Relaxed structures: Pnma SrZrO3(010) on P-3m1 BaMg2Sb2(0001)

3 cells of SrZrO3(010) on 5 of BaMg2Sb2(0001), with [101] along [1-100]; the film is strained by +0.8% and −3.1% in the plane and +0.8% along its normal. The learned potential PET-MAD placed the film on the substrate, for up to three pairs of terminations. DFT then relaxed up to 6 Å on each side of the interface, with the rest of the substrate held and the rest of the film rigid, and the same atoms of each slab alone.

The interface (15 Ba, 30 Mg, 90 O, 30 Sb, 30 Sr and 30 Zr atoms), relaxed in r2SCAN+rVV10:
225
Lattice="0 8.2721 0 -11.9397 -4.136 0 0 0 56" pbc="T T F"
Mg -9.556 -2.755 6.579
Mg -7.168 1.381 6.579
Mg -2.392 1.381 6.579
Mg -4.78 5.517 6.579
Mg -0.004 5.517 6.579
Sb -7.166 -1.378 7.112
Sb -9.554 2.758 7.112
Sb -4.778 2.758 7.112
Sb -0.002 2.758 7.112
Sb -2.39 6.894 7.112
Ba -11.938 -4.133 9.416
Ba -9.55 0.003 9.416
Ba -4.774 0.003 9.416
Ba -7.162 4.139 9.416
Ba -2.387 4.139 9.416
Sb -9.552 -2.757 11.599
Sb -7.164 1.379 11.599
Sb -2.388 1.379 11.599
Sb -4.776 5.515 11.599
Sb 0 5.515 11.599
Mg -7.164 -1.379 12.476
Mg -9.552 2.757 12.476
Mg -4.776 2.757 12.476
Mg 0 2.757 12.476
Mg -2.388 6.893 12.476
Mg -9.552 -2.757 14.494
Mg -7.164 1.379 14.494
Mg -2.388 1.379 14.494
Mg -4.776 5.515 14.494
Mg 0 5.515 14.494
Sb -7.164 -1.379 15.372
Sb -9.552 2.757 15.372
Sb -4.776 2.757 15.372
Sb 0 2.757 15.372
Sb -2.388 6.893 15.372
Ba -9.552 0 17.56
Ba -4.776 0 17.56
Ba 0 0 17.56
Ba -7.164 4.136 17.56
Ba -2.388 4.136 17.56
Sb -9.552 -2.757 19.748
Sb -7.164 1.379 19.748
Sb -2.388 1.379 19.748
Sb -4.776 5.515 19.748
Sb 0 5.515 19.748
Mg -7.164 -1.379 20.625
Mg -9.552 2.757 20.625
Mg -4.776 2.757 20.625
Mg 0 2.757 20.625
Mg -2.388 6.893 20.625
Mg -9.552 -2.757 22.643
Mg -7.164 1.379 22.643
Mg -2.388 1.379 22.643
Mg -4.776 5.515 22.643
Mg 0 5.515 22.643
Sb -7.164 -1.379 23.521
Sb -9.552 2.757 23.521
Sb -4.776 2.757 23.521
Sb 0 2.757 23.521
Sb -2.388 6.893 23.521
Ba -7.176 4.104 25.623
Ba -9.528 0.026 25.715
Ba -4.798 0.016 25.726
Ba -0.007 0.036 25.749
Ba -2.351 4.103 25.712
Sb -4.898 5.511 27.692
Sb -9.35 -2.639 27.768
Sb -7.169 1.375 27.959
Sb -0.008 5.513 27.973
Sb -2.36 1.255 28.118
Mg -4.717 2.924 28.59
Mg -9.6 2.976 28.554
Mg -2.607 6.725 28.758
Mg -11.628 -1.321 29.103
Mg -7.018 -1.215 29.296
O -9.3 3.165 30.545
O -5.426 -0.943 30.632
O -2.878 5.831 30.557
O -11.014 -2.54 30.662
O -4.666 3.171 30.668
O -1.105 3.233 30.742
Zr -9.009 -3.09 30.802
Zr -4.859 5.239 30.776
O -8.513 -0.931 30.87
Zr -4.95 1.008 30.915
Zr -8.814 1.113 30.917
Zr -0.869 5.214 30.941
Zr -1.05 1.015 30.999
O -6.944 5.092 31.026
O -6.887 1.487 31.15
O -0.733 7.35 31.346
O -10.838 0.905 31.419
O -3.009 0.93 31.552
O -4.681 5.379 32.834
O -9.248 -3.192 32.858
Sr -10.84 -1.065 32.9
Sr -6.845 -1.12 32.874
Sr -6.812 3.143 32.894
Sr -2.877 3.054 32.913
O -5.211 0.896 32.965
O -8.722 1.457 32.964
O -0.743 1.462 32.985
Sr -10.796 3.018 32.952
O -1.357 5.037 32.953
Sr -2.832 7.168 32.981
O -6.934 4.916 34.616
O -8.587 -0.971 34.714
O -10.918 0.717 34.677
O -2.951 0.689 34.734
O -4.626 3.156 34.744
O -0.62 7.292 34.756
Zr -8.924 -3.019 35
Zr -8.924 1.093 35
Zr -4.942 1.09 35.002
Zr -0.981 1.094 35.016
Zr -4.952 5.217 35.006
Zr -0.955 5.23 35.011
O -5.28 -0.999 35.205
O -9.232 3.18 35.247
O -10.905 -2.695 35.346
O -1.305 3.165 35.281
O -2.965 5.586 35.333
O -6.933 1.418 35.387
O -8.529 -2.855 37.061
Sr -11.054 -0.879 37.06
Sr -3.094 -0.879 37.06
Sr -7.038 -0.833 37.061
O -9.178 0.766 37.06
O -1.218 0.766 37.06
O -4.549 1.281 37.061
Sr -11.018 3.303 37.061
Sr -7.074 3.257 37.06
Sr -3.059 3.304 37.061
O -5.198 4.902 37.06
O -0.569 5.417 37.061
O -10.913 -2.695 38.767
O -6.933 1.441 38.767
O -2.953 5.577 38.767
O -5.267 -0.973 38.862
O -9.247 3.163 38.862
O -1.287 3.163 38.862
Zr -8.924 -3.042 39.127
Zr -8.922 1.094 39.127
Zr -4.944 1.094 39.127
Zr -0.963 1.094 39.127
Zr -4.942 5.23 39.127
Zr -0.964 5.23 39.127
O -8.601 -0.975 39.392
O -4.621 3.161 39.392
O -0.641 7.297 39.392
O -10.914 0.749 39.487
O -2.954 0.749 39.487
O -6.934 4.885 39.487
O -9.317 -3.227 41.194
Sr -10.775 -1.067 41.194
Sr -6.827 -1.11 41.193
O -5.337 0.909 41.194
O -8.668 1.421 41.194
O -0.708 1.421 41.194
Sr -10.807 3.026 41.193
Sr -2.848 3.026 41.193
Sr -6.795 3.069 41.194
O -1.357 5.045 41.194
O -4.688 5.557 41.194
Sr -2.815 7.205 41.194
O -10.913 0.748 42.901
O -2.953 0.748 42.901
O -6.933 4.884 42.901
O -8.598 -0.975 42.994
O -4.618 3.161 42.994
O -0.638 7.297 42.994
Zr -8.922 -3.041 43.26
Zr -8.924 1.093 43.26
Zr -4.942 1.096 43.26
Zr -0.964 1.093 43.26
Zr -4.944 5.229 43.26
Zr -0.963 5.232 43.26
O -5.264 -0.973 43.527
O -9.244 3.163 43.527
O -1.284 3.163 43.527
O -10.912 -2.697 43.621
O -6.932 1.439 43.621
O -2.952 5.575 43.621
O -8.556 -2.866 45.313
Sr -11.049 -0.865 45.309
Sr -3.089 -0.865 45.309
Sr -7.048 -0.842 45.301
O -9.15 0.771 45.315
O -1.19 0.771 45.315
O -4.576 1.27 45.313
Sr -11.028 3.294 45.301
Sr -7.069 3.271 45.309
Sr -3.068 3.294 45.301
O -5.17 4.907 45.315
O -0.596 5.406 45.313
O -10.918 -2.582 47.123
O -6.938 1.554 47.123
O -2.958 5.69 47.123
O -5.37 -0.967 47.171
O -9.349 3.169 47.171
O -1.39 3.169 47.171
Zr -8.907 -3.044 47.421
Zr -8.929 1.076 47.424
Zr -4.927 1.092 47.421
Zr -0.97 1.076 47.424
Zr -4.949 5.212 47.424
Zr -0.947 5.229 47.421
O -8.501 -0.971 47.636
O -4.521 3.165 47.636
O -0.541 7.301 47.636
O -10.917 0.611 47.662
O -2.957 0.611 47.662
O -6.937 4.747 47.662
Sr -10.84 -1.199 49.307
Sr -6.72 -1.027 49.328
Sr -6.86 2.937 49.307
Sr -10.7 3.11 49.328
Sr -2.74 3.11 49.328
Sr -2.88 7.073 49.307
O -9.273 -3.166 49.443
O -5.293 0.97 49.443
O -8.794 1.451 49.445
O -0.835 1.451 49.445
O -1.313 5.106 49.443
O -4.814 5.587 49.445

The strained slab of Pnma SrZrO3(010) alone (90 O, 30 Sr and 30 Zr atoms), relaxed in r2SCAN+rVV10:
150
Lattice="0 8.2721 0 -11.9397 -4.136 0 0 0 33.6" pbc="T T F"
O -10.881 -2.99 7.25
O -2.921 5.28 7.25
O -6.901 1.145 7.251
Zr -8.976 -3.075 7.897
Zr -8.812 1.088 7.895
Zr -4.996 1.061 7.897
Zr -0.852 1.087 7.894
Zr -4.832 5.224 7.894
Zr -1.016 5.196 7.898
O -4.939 -0.98 7.969
O -10.881 1.056 8.05
O -2.921 1.056 8.048
O -8.92 3.155 7.97
O -0.959 3.155 7.971
O -6.902 5.191 8.049
O -8.85 -0.982 8.127
O -4.87 3.154 8.128
O -0.89 7.29 8.127
Sr -10.855 -0.951 9.717
Sr -2.895 -0.95 9.716
Sr -6.875 3.186 9.716
Sr -6.899 -1.089 9.798
Sr -10.879 3.047 9.799
Sr -2.919 3.048 9.798
O -9.371 -3.135 9.857
O -5.391 1.001 9.857
O -8.482 1.213 9.861
O -0.522 1.212 9.86
O -1.412 5.139 9.858
O -4.502 5.35 9.86
O -10.905 0.814 11.465
O -2.946 0.814 11.465
O -6.926 4.95 11.465
O -8.606 -0.98 11.716
O -4.626 3.156 11.716
O -0.647 7.292 11.717
Zr -8.933 -3.015 11.921
Zr -8.915 1.086 11.919
Zr -4.953 1.121 11.921
Zr -0.955 1.085 11.919
Zr -4.935 5.221 11.919
Zr -0.973 5.257 11.921
O -5.209 -0.979 12.121
O -9.189 3.157 12.12
O -1.229 3.157 12.12
O -10.905 -2.76 12.358
O -6.925 1.376 12.358
O -2.945 5.511 12.358
O -8.521 -2.864 13.966
Sr -11.046 -0.888 13.966
Sr -3.086 -0.888 13.966
Sr -7.03 -0.842 13.966
O -9.17 0.757 13.966
O -1.21 0.757 13.966
O -4.541 1.272 13.966
Sr -7.066 3.248 13.966
Sr -11.01 3.294 13.966
Sr -3.05 3.294 13.966
O -5.19 4.893 13.966
O -0.561 5.408 13.966
O -10.904 -2.704 15.672
O -6.924 1.432 15.672
O -2.944 5.568 15.672
O -5.259 -0.982 15.768
O -9.239 3.154 15.768
O -1.279 3.154 15.768
Zr -8.915 -3.051 16.033
Zr -8.914 1.084 16.032
Zr -4.935 1.085 16.033
Zr -0.954 1.085 16.032
Zr -4.934 5.221 16.032
Zr -0.955 5.221 16.033
O -8.592 -0.984 16.297
O -4.612 3.152 16.297
O -0.633 7.288 16.297
O -10.905 0.74 16.393
O -2.945 0.74 16.393
O -6.925 4.876 16.393
Sr -10.766 -1.076 18.099
Sr -6.819 -1.12 18.098
O -5.329 0.9 18.099
O -8.659 1.412 18.099
O -0.699 1.412 18.099
Sr -10.799 3.016 18.098
Sr -2.839 3.016 18.098
Sr -6.786 3.06 18.099
O -9.308 5.036 18.099
O -1.349 5.036 18.099
O -4.679 5.548 18.099
Sr -2.806 7.196 18.099
O -10.905 0.739 19.806
O -2.945 0.739 19.806
O -6.925 4.875 19.806
O -8.59 -0.984 19.899
O -4.61 3.152 19.899
O -0.63 7.288 19.899
Zr -8.914 -3.05 20.166
Zr -8.915 1.084 20.165
Zr -4.934 1.086 20.166
Zr -0.955 1.084 20.165
Zr -4.935 5.22 20.165
Zr -0.954 5.222 20.166
O -5.256 -0.982 20.432
O -9.236 3.154 20.432
O -1.276 3.154 20.432
O -10.903 -2.707 20.526
O -6.923 1.429 20.526
O -2.944 5.565 20.526
O -8.547 -2.876 22.219
Sr -11.04 -0.874 22.215
Sr -7.04 -0.851 22.206
Sr -3.081 -0.874 22.215
O -9.141 0.761 22.22
O -1.182 0.761 22.22
O -4.567 1.26 22.219
Sr -11.02 3.285 22.206
Sr -7.06 3.262 22.215
Sr -3.06 3.285 22.206
O -5.162 4.897 22.22
O -0.588 5.396 22.219
O -10.909 -2.591 24.028
O -6.929 1.545 24.028
O -2.949 5.681 24.028
O -5.361 -0.977 24.076
O -9.341 3.159 24.076
O -1.381 3.159 24.076
Zr -8.899 -3.053 24.326
Zr -8.921 1.067 24.329
Zr -4.919 1.083 24.326
Zr -0.961 1.067 24.329
Zr -4.941 5.203 24.329
Zr -0.939 5.219 24.326
O -8.492 -0.98 24.541
O -4.512 3.156 24.541
O -0.532 7.292 24.541
O -10.909 0.602 24.567
O -2.949 0.602 24.567
O -6.929 4.738 24.567
Sr -10.831 -1.208 26.212
Sr -6.711 -1.036 26.233
Sr -6.851 2.928 26.212
Sr -10.691 3.1 26.233
Sr -2.731 3.1 26.233
Sr -2.871 7.064 26.212
O -9.264 -3.175 26.348
O -5.284 0.961 26.348
O -1.304 5.097 26.348
O -8.786 1.442 26.351
O -0.826 1.442 26.351
O -4.806 5.578 26.351

The interface (15 Ba, 30 Mg, 90 O, 30 Sb, 30 Sr and 30 Zr atoms), relaxed in r2SCAN+rVV10:
225
Lattice="0 8.2721 0 -11.9397 -4.136 0 0 0 57.6" pbc="T T F"
Mg -9.556 -2.755 7.087
Mg -7.168 1.381 7.087
Mg -2.392 1.381 7.087
Mg -4.78 5.517 7.087
Mg -0.004 5.517 7.087
Sb -7.166 -1.378 7.62
Sb -9.554 2.758 7.62
Sb -4.778 2.758 7.62
Sb -0.002 2.758 7.62
Sb -2.39 6.894 7.62
Ba -11.938 -4.133 9.925
Ba -9.55 0.003 9.925
Ba -4.774 0.003 9.925
Ba -7.162 4.139 9.925
Ba -2.387 4.139 9.925
Sb -9.552 -2.757 12.107
Sb -7.164 1.379 12.107
Sb -2.388 1.379 12.107
Sb -4.776 5.515 12.107
Sb 0 5.515 12.107
Mg -7.164 -1.379 12.985
Mg -9.552 2.757 12.985
Mg -4.776 2.757 12.985
Mg 0 2.757 12.985
Mg -2.388 6.893 12.985
Mg -9.552 -2.757 15.003
Mg -7.164 1.379 15.003
Mg -2.388 1.379 15.003
Mg -4.776 5.515 15.003
Mg 0 5.515 15.003
Sb -7.164 -1.379 15.88
Sb -9.552 2.757 15.88
Sb -4.776 2.757 15.88
Sb 0 2.757 15.88
Sb -2.388 6.893 15.88
Ba -9.552 0 18.068
Ba -4.776 0 18.068
Ba 0 0 18.068
Ba -7.164 4.136 18.068
Ba -2.388 4.136 18.068
Sb -9.552 -2.757 20.256
Sb -7.164 1.379 20.256
Sb -2.388 1.379 20.256
Sb -4.776 5.515 20.256
Sb 0 5.515 20.256
Mg -7.164 -1.379 21.133
Mg -9.552 2.757 21.133
Mg -4.776 2.757 21.133
Mg 0 2.757 21.133
Mg -2.388 6.893 21.133
Mg -9.552 -2.757 23.152
Mg -7.164 1.379 23.152
Mg -2.388 1.379 23.152
Mg -4.776 5.515 23.152
Mg 0 5.515 23.152
Sb -7.164 -1.379 24.029
Sb -9.552 2.757 24.029
Sb -4.776 2.757 24.029
Sb 0 2.757 24.029
Sb -2.388 6.893 24.029
Ba -0.006 0.01 26.087
Ba -2.439 4.109 26.146
Ba -4.766 0.022 26.273
Ba -9.488 0.088 26.303
Ba -7.16 4.05 26.296
Sb -9.54 -2.77 28.334
Sb -0.278 5.477 28.316
Sb -4.836 5.514 28.421
Sb -2.082 1.417 28.47
Sb -6.994 1.382 28.624
Mg -7.224 -1.346 29.341
Mg -11.565 -1.194 29.385
Mg -4.292 2.86 29.379
Mg -2.706 7.044 29.352
Mg -10.844 3.296 29.486
O -11.195 -0.931 31.335
O -7.425 -1.319 31.359
Sr -5.176 0.587 31.446
Sr -9.076 0.868 31.416
O -3.996 2.851 31.385
O -11.232 3.158 31.391
O -2.881 7.205 31.354
Sr -9.155 -3.126 31.617
Sr -1.224 0.779 31.631
O -7.392 3.481 31.594
Sr -5.454 4.922 31.598
Sr -1.215 5.033 31.551
O -1.377 2.68 33.109
O -5.273 -1.471 33.154
O -6.874 0.94 33.199
O -2.991 5.022 33.268
O -10.914 -3.156 33.4
Zr -11.307 -1.092 33.436
O -9.293 2.387 33.373
Zr -3.401 2.97 33.395
Zr -7.27 -1.092 33.501
Zr -11.194 3.028 33.5
Zr -7.333 2.988 33.489
Zr -3.279 7.064 33.46
O -9.286 -0.706 33.611
O -3.615 0.89 33.592
O -11.705 0.964 33.622
O -1.282 7.499 33.746
O -7.628 5.132 33.831
O -5.342 3.365 33.907
O -11.541 -1.345 35.528
O -6.928 -0.888 35.545
Sr -1.452 1.033 35.529
Sr -5.385 1.126 35.541
O -2.975 3.111 35.526
O -3.521 6.816 35.53
Sr -9.403 -3.054 35.593
Sr -9.407 1.035 35.564
O -7.561 2.671 35.603
O -10.898 3.194 35.565
Sr -1.433 5.131 35.551
Sr -5.452 5.173 35.571
O -9.285 -0.779 37.253
O -11.599 0.943 37.349
O -3.639 0.943 37.349
O -5.305 3.357 37.253
O -7.619 5.079 37.349
O -1.325 7.493 37.253
Zr -11.275 -1.126 37.614
Zr -7.296 -1.126 37.614
Zr -3.315 -1.127 37.614
Zr -11.276 3.01 37.614
Zr -7.295 3.009 37.614
Zr -3.316 3.01 37.614
O -10.953 -3.195 37.879
O -6.973 0.941 37.879
O -2.993 5.077 37.879
O -5.306 -1.472 37.974
O -9.286 2.665 37.974
O -1.326 2.664 37.974
O -7.689 -1.311 39.681
O -11.02 -0.799 39.68
O -3.06 -0.799 39.68
Sr -9.147 0.848 39.681
Sr -5.2 0.805 39.68
Sr -1.187 0.849 39.681
O -11.669 2.825 39.681
O -3.709 2.825 39.681
O -7.04 3.337 39.68
Sr -9.18 4.941 39.68
Sr -1.22 4.941 39.68
Sr -5.167 4.985 39.681
O -5.305 -1.472 41.388
O -9.285 2.664 41.388
O -1.325 2.664 41.388
O -10.95 -3.195 41.481
O -6.97 0.941 41.481
O -2.991 5.077 41.481
Zr -11.276 -1.127 41.746
Zr -7.295 -1.125 41.747
Zr -3.316 -1.127 41.746
Zr -11.274 3.011 41.747
Zr -7.296 3.009 41.746
Zr -3.315 3.011 41.747
O -11.596 0.943 42.014
O -3.636 0.943 42.014
O -7.616 5.079 42.014
O -9.284 -0.782 42.108
O -5.304 3.354 42.108
O -1.324 7.49 42.108
Sr -9.391 -3.053 43.813
O -11.53 -1.454 43.813
O -6.901 -0.939 43.814
Sr -9.426 1.037 43.813
Sr -1.467 1.037 43.813
Sr -5.411 1.083 43.813
O -7.55 2.682 43.813
O -10.881 3.197 43.814
O -2.921 3.197 43.814
Sr -5.447 5.173 43.813
Sr -1.431 5.219 43.813
O -3.571 6.818 43.813
O -9.285 -0.779 45.519
O -5.305 3.357 45.519
O -1.325 7.493 45.519
O -11.599 0.943 45.615
O -3.639 0.943 45.615
O -7.619 5.079 45.615
Zr -11.281 -1.131 45.866
Zr -7.308 -1.098 45.863
Zr -3.321 -1.131 45.866
Zr -11.288 3.038 45.863
Zr -7.301 3.005 45.866
Zr -3.328 3.038 45.863
O -10.932 -3.193 46.058
O -6.952 0.943 46.058
O -2.972 5.079 46.058
O -5.308 -1.436 46.313
O -9.288 2.7 46.313
O -1.328 2.7 46.313
O -7.729 -1.231 47.931
O -10.881 -0.979 47.929
O -2.921 -0.979 47.929
O -11.709 2.905 47.931
O -3.749 2.905 47.931
O -6.901 3.157 47.929
Sr -5.272 0.823 47.991
Sr -9.252 4.96 47.991
Sr -1.292 4.96 47.991
Sr -9.235 0.948 48.075
Sr -1.276 0.948 48.075
Sr -5.255 5.084 48.075
O -11.204 -3.2 49.65
O -7.224 0.936 49.65
O -3.244 5.072 49.65
O -5.282 -1.164 49.758
O -11.285 0.937 49.839
O -3.326 0.937 49.839
O -9.262 2.972 49.758
O -1.302 2.972 49.758
O -7.306 5.073 49.839
Zr -7.353 -1.162 49.895
Zr -11.18 -1.133 49.898
Zr -11.333 2.974 49.895
Zr -7.2 3.003 49.898
Zr -3.373 2.974 49.895
Zr -3.22 7.14 49.898
O -9.263 -1.062 50.524
O -5.283 3.074 50.524
O -1.303 7.21 50.524

The strained slab of Pnma SrZrO3(010) alone (90 O, 30 Sr and 30 Zr atoms), relaxed in r2SCAN+rVV10:
150
Lattice="0 8.2721 0 -11.9397 -4.136 0 0 0 33.6" pbc="T T F"
O -7.625 -1.266 7.252
O -11.142 -0.792 7.251
O -3.193 -0.783 7.252
O -11.616 2.873 7.251
O -3.647 2.884 7.251
O -7.161 3.343 7.25
Sr -9.213 0.705 7.398
Sr -1.256 0.708 7.399
Sr -5.09 0.9 7.375
Sr -5.239 4.85 7.398
Sr -9.068 5.021 7.378
Sr -1.11 5.015 7.377
O -5.308 -1.636 9.049
O -9.288 2.508 9.036
O -1.327 2.509 9.038
O -10.85 -3.204 9.062
O -6.869 0.933 9.063
O -2.886 5.073 9.065
Zr -11.282 -1.155 9.274
Zr -7.273 -1.133 9.278
Zr -3.325 -1.149 9.273
Zr -11.256 3.002 9.275
Zr -7.304 2.983 9.275
Zr -3.294 3.008 9.278
O -11.694 0.936 9.519
O -3.735 0.941 9.518
O -7.716 5.072 9.519
O -9.287 -0.689 9.569
O -5.308 3.448 9.57
O -1.329 7.585 9.571
Sr -9.397 -3.067 11.396
O -11.504 -1.446 11.373
O -6.934 -0.951 11.375
Sr -9.421 1.04 11.383
Sr -1.461 1.041 11.384
Sr -5.416 1.071 11.395
O -7.527 2.691 11.373
O -10.914 3.183 11.374
O -2.952 3.187 11.375
Sr -5.438 5.178 11.384
Sr -1.437 5.212 11.394
O -3.546 6.832 11.374
O -9.285 -0.782 13.078
O -5.305 3.354 13.078
O -1.325 7.49 13.078
O -11.599 0.94 13.173
O -3.639 0.94 13.173
O -7.619 5.077 13.173
Zr -11.274 -1.129 13.438
Zr -7.296 -1.129 13.438
Zr -3.315 -1.129 13.438
Zr -11.276 3.008 13.438
Zr -7.294 3.007 13.438
Zr -3.316 3.008 13.438
O -10.953 -3.197 13.703
O -6.973 0.939 13.703
O -2.993 5.075 13.703
O -5.306 -1.474 13.799
O -9.286 2.662 13.799
O -1.326 2.662 13.799
O -7.689 -1.313 15.505
O -11.02 -0.801 15.504
O -3.06 -0.801 15.504
Sr -9.147 0.846 15.505
Sr -5.2 0.803 15.504
Sr -1.187 0.846 15.505
O -11.669 2.823 15.505
O -3.709 2.823 15.505
O -7.04 3.334 15.504
Sr -9.18 4.939 15.504
Sr -1.22 4.939 15.504
Sr -5.167 4.982 15.505
O -5.305 -1.474 17.212
O -9.285 2.662 17.212
O -1.325 2.662 17.212
O -10.95 -3.197 17.305
O -6.97 0.939 17.305
O -2.99 5.075 17.305
Zr -11.276 -1.129 17.571
Zr -7.294 -1.127 17.572
Zr -3.316 -1.129 17.571
Zr -11.274 3.009 17.572
Zr -7.296 3.007 17.571
Zr -3.314 3.009 17.572
O -11.596 0.94 17.838
O -3.636 0.941 17.838
O -7.616 5.076 17.838
O -9.284 -0.784 17.932
O -5.304 3.352 17.932
O -1.324 7.488 17.932
Sr -9.39 -3.055 19.637
O -11.53 -1.457 19.637
O -6.901 -0.941 19.638
Sr -9.426 1.035 19.637
Sr -1.466 1.035 19.637
Sr -5.411 1.081 19.637
O -7.55 2.679 19.637
O -10.881 3.195 19.638
O -2.921 3.195 19.638
Sr -5.446 5.171 19.637
Sr -1.431 5.217 19.637
O -3.57 6.815 19.637
O -9.285 -0.782 21.343
O -5.305 3.354 21.343
O -1.325 7.49 21.343
O -11.599 0.94 21.439
O -3.639 0.94 21.439
O -7.619 5.077 21.439
Zr -11.28 -1.133 21.69
Zr -7.308 -1.1 21.687
Zr -3.321 -1.133 21.69
Zr -11.288 3.036 21.687
Zr -7.301 3.003 21.69
Zr -3.328 3.036 21.687
O -10.932 -3.195 21.882
O -6.952 0.941 21.882
O -2.972 5.077 21.882
O -5.308 -1.438 22.137
O -9.288 2.698 22.137
O -1.328 2.698 22.137
O -7.729 -1.233 23.755
O -10.881 -0.982 23.753
O -2.921 -0.982 23.753
Sr -5.272 0.821 23.815
O -11.709 2.903 23.755
O -3.749 2.903 23.755
O -6.901 3.155 23.753
Sr -9.252 4.957 23.815
Sr -1.292 4.957 23.815
Sr -9.235 0.946 23.899
Sr -1.275 0.946 23.899
Sr -5.255 5.082 23.899
O -11.203 -3.202 25.474
O -7.223 0.934 25.474
O -3.244 5.07 25.474
O -5.282 -1.166 25.582
O -9.262 2.97 25.582
O -1.302 2.97 25.582
Zr -7.353 -1.164 25.719
Zr -11.18 -1.135 25.722
O -11.285 0.934 25.663
O -3.325 0.934 25.663
Zr -11.333 2.972 25.719
Zr -7.2 3.001 25.722
Zr -3.373 2.972 25.719
O -7.305 5.071 25.663
Zr -3.22 7.137 25.722
O -9.263 -1.064 26.348
O -5.283 3.072 26.348
O -1.303 7.208 26.348
